Relaxed structures: P2/c MgWO4(11-1) on P-4m2 HgCdTe2(001) [zincblende (100)]

2 cells of MgWO4(11-1) on 4 of HgCdTe2(001), with [101] along [110]; the film is strained by −0.5% and −3.9% in the plane and +2.0% along its normal. The learned potential PET-MAD placed the film on the substrate, for up to three pairs of terminations. DFT then relaxed up to 6 Å on each side of the interface, with the rest of the substrate held and the rest of the film rigid, and the same atoms of each slab alone.

The interface (16 Cd, 16 Hg, 28 Mg, 112 O, 32 Te and 28 W atoms), relaxed in r2SCAN+rVV10:
232
Lattice="4.6089 4.6089 0 -9.2178 9.2178 0 0 0 60.48" pbc="T T F"
Hg 0.001 0.001 7.319
Hg -4.608 4.61 7.319
Te -0.002 2.632 7.437
Te 0.002 6.585 7.426
Te -4.611 7.241 7.437
Te -4.607 11.194 7.426
Cd -2.3 6.905 9.128
Cd 2.303 6.905 9.13
Cd -6.909 11.514 9.128
Cd -2.306 11.514 9.13
Te -2.317 4.601 10.762
Te 2.315 4.601 10.762
Te -6.926 9.21 10.762
Te -2.294 9.21 10.762
Hg 0 0 12.409
Hg -4.609 4.609 12.409
Hg 0 4.609 12.409
Hg -4.609 9.218 12.409
Te 0 2.304 14.055
Te -4.609 6.913 14.055
Te 0 6.913 14.055
Te -4.609 11.522 14.055
Cd -2.305 2.304 15.687
Cd 2.304 2.304 15.687
Cd -6.913 6.913 15.687
Cd -2.304 6.913 15.687
Te -2.304 4.609 17.319
Te 2.304 4.609 17.319
Te -6.913 9.218 17.319
Te -2.304 9.218 17.319
Hg 0 0 18.965
Hg -4.609 4.609 18.965
Hg 0 4.609 18.965
Hg -4.609 9.218 18.965
Te 0 2.304 20.61
Te -4.609 6.913 20.61
Te 0 6.913 20.61
Te -4.609 11.522 20.61
Cd -2.305 2.304 22.242
Cd 2.304 2.304 22.242
Cd -6.913 6.913 22.242
Cd -2.304 6.913 22.242
Te -2.304 4.609 23.874
Te 2.304 4.609 23.874
Te -6.913 9.218 23.874
Te -2.304 9.218 23.874
Hg 0 0 25.52
Hg -4.609 4.609 25.52
Hg 0 4.609 25.52
Hg -4.609 9.218 25.52
Te -0.053 2.33 27.148
Te -4.561 11.498 27.141
Te -4.581 6.921 27.183
Te -0.025 6.901 27.186
Cd 2.309 2.332 28.696
Cd -6.879 6.879 28.829
Cd 2.271 6.905 28.847
Cd -2.302 6.893 28.878
Te -7.287 9.254 30.332
Te 2.627 4.576 30.451
Hg -0.022 4.541 30.594
Te -2.679 4.597 30.569
Te -2.01 9.197 30.621
Hg -4.669 9.245 30.675
O -0.314 2.651 32.631
O 0.196 5.133 33.17
O -6.628 7.606 33.184
O -3.869 10.382 33.247
O 0 7.735 33.518
O -6.84 10.284 33.519
O -5.026 5.842 33.994
O -2.301 6.164 33.995
W 0.409 3.327 34.06
O 2.206 3.563 34.077
Mg -3.509 4.592 34.062
W -2.291 10.362 34.12
Mg -5.386 11.482 34.065
O -4.412 13.21 34.079
W -0.539 6.308 34.393
W -7.246 8.823 34.369
Mg 3.224 5.21 34.569
Mg -3.898 7.402 34.577
O -2.425 8.736 34.879
O 0.017 1.905 35.115
O 1.617 6.301 35.183
O -5.331 8.64 35.222
O -0.481 4.451 35.364
O -2.699 11.403 35.52
O -3.276 4.226 36.059
O -5.48 11.182 36.104
O -0.578 6.959 36.186
O -7.411 9.355 36.245
O 3.465 4.576 36.537
O -3.506 6.802 36.5
W 1.452 6.964 36.92
Mg 0.3 1.259 37.031
Mg -2.067 8.103 36.977
W -5.502 9.278 37.013
O -1.053 9.825 37.141
O 1.305 2.985 37.156
O -1.435 2.544 37.311
O -3.733 9.413 37.279
Mg -0.383 4.239 37.402
W 3.048 3.11 37.46
W -3.925 5.355 37.491
Mg -2.681 11.094 37.519
O 1.042 5.534 37.907
O -5.853 7.804 37.947
O -1.882 5.35 38.208
O -4.166 12.264 38.213
O 0.762 8.144 38.335
O -6.137 10.456 38.368
O 0.262 0.972 39.059
O -2.042 7.885 39.059
O 2.923 3.768 39.228
O -3.99 6.072 39.228
O 0.011 3.582 39.486
O -2.294 10.496 39.486
Mg 1.412 4.893 39.987
W -1.967 6.022 39.961
Mg -5.501 7.198 39.987
W -4.271 12.936 39.961
O 2.448 6.582 40.11
O -4.465 8.887 40.11
O -0.221 6.178 40.279
O -7.135 8.483 40.279
W -0.416 2.13 40.43
Mg 0.814 7.867 40.404
W -2.721 9.043 40.43
Mg -6.099 10.172 40.404
O -2.395 4.57 40.904
O -4.699 11.483 40.904
O 1.609 2.08 41.163
O -0.696 8.993 41.163
O 4.266 4.878 41.33
O -2.647 7.182 41.33
O 1.435 4.586 42.025
O -5.478 6.89 42.025
O -0.512 2.773 42.194
O -2.817 9.686 42.194
O 1.184 7.196 42.452
O -5.729 9.501 42.452
W 1.511 2.723 42.927
W -0.793 9.636 42.927
Mg -2.023 3.898 42.953
Mg -4.328 10.812 42.953
O -0.988 5.588 43.076
O -3.292 12.501 43.076
O -3.657 5.184 43.245
O -5.962 12.097 43.245
Mg 4.291 4.568 43.37
W 0.757 5.744 43.396
Mg -2.622 6.872 43.37
W -6.156 8.048 43.396
O 1.083 1.27 43.87
O -1.222 8.184 43.87
O 2.782 5.694 44.129
O -4.131 7.998 44.129
O 0.83 3.883 44.296
O -6.083 6.187 44.296
O -2 3.591 44.991
O -4.305 10.504 44.991
O 0.661 6.387 45.16
O -6.253 8.691 45.16
O -2.252 6.201 45.418
O -4.556 13.114 45.418
W 2.684 6.337 45.893
Mg -0.85 7.512 45.919
W -4.229 8.641 45.893
Mg -7.763 9.816 45.919
O -4.423 4.592 46.042
O -6.728 11.506 46.042
O -0.179 1.884 46.211
O -2.484 8.797 46.211
Mg 0.856 3.573 46.336
Mg -1.449 10.486 46.336
W -2.679 4.749 46.362
W -4.983 11.662 46.362
O 2.256 4.884 46.836
O -4.657 7.189 46.836
O -0.654 4.699 47.095
O -2.958 11.612 47.095
O -2.606 2.888 47.262
O -4.91 9.801 47.262
O -0.81 7.237 47.97
O -7.723 9.542 47.97
O -2.769 5.419 48.109
O -5.074 12.332 48.109
O 1.215 2.95 48.388
O -1.089 9.863 48.388
Mg 2.642 4.278 48.786
W -0.744 5.403 48.848
Mg -4.271 6.583 48.786
W -7.658 7.707 48.848
O -0.91 1.351 49.03
O -3.214 8.264 49.03
O 0.996 5.536 49.183
O -5.917 7.84 49.183
Mg -2.602 2.651 49.336
Mg -4.907 9.564 49.336
W 0.842 1.501 49.361
W -1.463 8.415 49.361
O -1.153 3.944 49.806
O -3.457 10.857 49.806
O 0.483 8.334 50.128
O -6.431 10.639 50.128
O -1.447 6.519 50.239
O -8.361 8.823 50.239
O 2.698 3.96 50.774
O -4.215 6.265 50.774
O 0.677 2.125 51.131
O -1.627 9.038 51.131
O 2.335 6.679 51.355
O -4.579 8.983 51.355
Mg -0.798 3.406 51.741
Mg -3.102 10.319 51.741
W -4.218 4.269 51.991
W -6.522 11.182 51.991
W 2.176 5.047 52.105
W -4.737 7.352 52.105
O -2.44 4.56 52.323
O 0.347 4.946 52.339
Mg -1.603 6.363 52.295
O -6.567 7.25 52.339
Mg -8.516 8.667 52.295
O -4.744 11.473 52.323
O -0.085 7.452 52.87
O -6.998 9.756 52.87
O 2.015 3.182 53.109
O 3.647 5.152 53.128
O -4.898 5.486 53.109
O -3.267 7.456 53.128

The strained slab of P2/c MgWO4(11-1) alone (28 Mg, 112 O and 28 W atoms), relaxed in r2SCAN+rVV10:
168
Lattice="4.6089 4.6089 0 -9.2178 9.2178 0 0 0 33.6" pbc="T T F"
O -0.385 2.632 6.563
O 0.18 5.141 7.056
O -6.628 7.594 7.139
O -3.772 10.324 7.141
O 0.01 7.742 7.433
O -6.813 10.281 7.377
W 0.405 3.337 7.927
O 2.215 3.577 7.907
O -5.038 5.827 7.926
O -2.321 6.144 7.881
Mg -5.367 11.476 7.953
O -4.405 13.215 7.971
Mg -3.532 4.581 8.087
W -2.29 10.372 8.132
W -0.547 6.294 8.278
W -7.24 8.852 8.269
Mg 3.241 5.219 8.483
Mg -3.901 7.406 8.5
O -2.418 8.721 8.849
O 0.053 1.924 9.024
O 1.628 6.303 9.097
O -5.331 8.653 9.137
O -0.478 4.456 9.258
O -2.75 11.428 9.49
O -3.267 4.224 10.008
O -5.491 11.196 10.015
O -0.573 6.946 10.085
O -7.41 9.379 10.145
O 3.47 4.588 10.449
O -3.517 6.787 10.417
W 1.449 6.957 10.832
Mg 0.301 1.282 10.943
Mg -2.066 8.085 10.898
W -5.513 9.289 10.933
O 1.306 3.006 11.083
O -1.064 9.824 11.066
O -1.44 2.551 11.23
O -3.745 9.413 11.207
Mg -0.392 4.253 11.303
W 3.05 3.127 11.378
W -3.938 5.354 11.434
Mg -2.693 11.094 11.47
O 1.037 5.539 11.832
O -5.865 7.814 11.866
O -1.888 5.364 12.134
O -4.171 12.278 12.138
O 0.753 8.146 12.26
O -6.142 10.469 12.286
O 0.259 0.989 12.984
O -2.046 7.902 12.984
O 2.92 3.784 13.153
O -3.993 6.089 13.153
O 0.007 3.599 13.411
O -2.297 10.512 13.411
Mg 1.409 4.91 13.912
W -1.97 6.039 13.886
Mg -5.504 7.214 13.912
W -4.275 12.952 13.886
O 2.445 6.599 14.035
O -4.469 8.904 14.035
O -0.225 6.195 14.204
O -7.138 8.5 14.204
Mg 0.811 7.884 14.329
Mg -6.103 10.189 14.329
W -0.419 2.147 14.355
W -2.724 9.06 14.355
O -2.398 4.587 14.829
O -4.702 11.5 14.829
O 1.605 2.096 15.088
O -0.699 9.01 15.088
O 4.263 4.894 15.255
O -2.651 7.199 15.255
O 1.432 4.603 15.95
O -5.481 6.907 15.95
O -0.516 2.789 16.119
O -2.82 9.703 16.119
O 1.18 7.213 16.377
O -5.733 9.517 16.377
W 1.508 2.74 16.852
Mg -2.027 3.915 16.878
W -0.797 9.653 16.852
Mg -4.331 10.828 16.878
O -0.991 5.604 17.001
O -7.904 7.909 17.001
O -3.661 5.2 17.17
O -5.965 12.114 17.17
Mg 4.288 4.585 17.295
W 0.754 5.761 17.322
Mg -2.625 6.889 17.295
W -6.16 8.065 17.322
O 1.08 1.287 17.795
O -1.225 8.2 17.795
O 2.778 5.71 18.054
O -4.135 8.015 18.054
O 0.827 3.899 18.221
O -6.087 6.204 18.221
O -2.004 3.607 18.916
O -4.308 10.521 18.916
O 0.657 6.403 19.085
O -6.256 8.708 19.085
O -2.255 6.218 19.343
O -4.56 13.131 19.343
W 2.681 6.353 19.818
Mg -0.854 7.529 19.844
W -4.233 8.658 19.818
Mg -7.767 9.833 19.844
O -4.427 4.609 19.967
O -6.731 11.523 19.967
O -0.183 1.901 20.136
O -2.487 8.814 20.136
Mg 0.852 3.59 20.261
W -2.682 4.766 20.288
Mg -1.452 10.503 20.261
W -4.987 11.679 20.288
O 2.253 4.901 20.761
O -4.661 7.205 20.761
O -0.657 4.715 21.02
O -2.962 11.629 21.02
O -2.609 2.904 21.187
O -4.913 9.818 21.187
O -0.813 7.254 21.895
O -7.726 9.558 21.895
O -2.772 5.435 22.034
O -5.077 12.349 22.034
O 1.212 2.966 22.314
O -1.093 9.88 22.314
Mg 2.639 4.295 22.711
Mg -4.274 6.599 22.711
W -0.748 5.42 22.773
W -7.661 7.724 22.773
O -0.913 1.368 22.955
O -3.218 8.281 22.955
O 0.993 5.552 23.108
O -5.92 7.857 23.108
W 0.838 1.518 23.286
Mg -2.606 2.667 23.261
W -1.466 8.431 23.286
Mg -4.91 9.581 23.261
O -1.156 3.961 23.731
O -3.46 10.874 23.731
O 0.479 8.351 24.053
O -6.434 10.655 24.053
O -1.451 6.535 24.164
O -8.364 8.84 24.164
O 2.695 3.977 24.699
O -4.218 6.282 24.699
O 0.674 2.142 25.056
O -1.631 9.055 25.056
O 2.331 6.696 25.28
O -4.582 9 25.28
Mg -0.801 3.423 25.666
Mg -3.105 10.336 25.666
W -4.221 4.285 25.916
W -6.526 11.198 25.916
W 2.172 5.064 26.03
W -4.741 7.368 26.03
O -2.443 4.576 26.248
Mg -1.606 6.38 26.22
Mg -8.52 8.684 26.22
O -4.748 11.49 26.248
O 0.343 4.963 26.264
O -6.57 7.267 26.264
O -0.089 7.468 26.796
O -7.002 9.773 26.796
O 2.011 3.199 27.034
O -4.902 5.503 27.034
O 3.643 5.168 27.053
O -3.27 7.473 27.053
